Relaxed structures from a DFT study of the aqueous oxidation of the Ge-H bond of GeH2(GeH3)-H (a cluster model of germanium) by HO2⁻; 3 further explicit waters, one-step oxidation

They can include metastable forms and fragments. Learned potentials proposed many of the starting structures.

The reactants' complex (2 Ge, 13 H and 5 O atoms, charge -1, singlet), relaxed in B3LYP-D4 in a continuum of water:
20
pbc="F F F"
Ge 1.327 -1.695 1.142
Ge 1.976 0.589 1.666
H 2.226 0.726 3.183
O -1.077 0.29 -1.031
O -1.444 -1.004 -1.607
O 1.321 0.764 -2.007
O -2.11 0.232 1.382
O -2.66 1.987 -2.272
H 1.182 -1.908 -0.38
H -0.015 -2.057 1.811
H 2.397 -2.683 1.656
H 0.884 1.596 1.263
H 3.281 0.959 0.932
H -0.759 -1.597 -1.252
H 0.408 0.586 -1.618
H 1.896 0.121 -1.568
H -1.541 -0.362 1.893
H -1.693 0.25 0.462
H -3.53 1.881 -1.861
H -2.068 1.326 -1.793

The products' complex (2 Ge, 13 H and 5 O atoms, charge -1, singlet), relaxed in B3LYP-D4 in a continuum of water:
20
pbc="F F F"
Ge -2.156 0.711 -1.497
Ge -0.065 -0.531 -1.742
H 0.813 -2.392 2.054
O 0.033 -2.059 1.586
O 0.881 -0.416 -0.238
O -1.172 0.137 2.843
O 0.325 1.75 1.105
O 3.477 -0.336 -0.486
H -1.882 2.207 -1.217
H -3.034 0.628 -2.767
H -2.988 0.165 -0.316
H 0.769 0.041 -2.922
H -0.364 -2.023 -2.053
H 2.466 -0.355 -0.408
H -0.714 0.81 2.291
H -0.802 -0.707 2.497
H -0.23 2.295 0.527
H 0.553 0.928 0.548
H 3.693 0.591 -0.663
H 0.398 -1.442 0.859
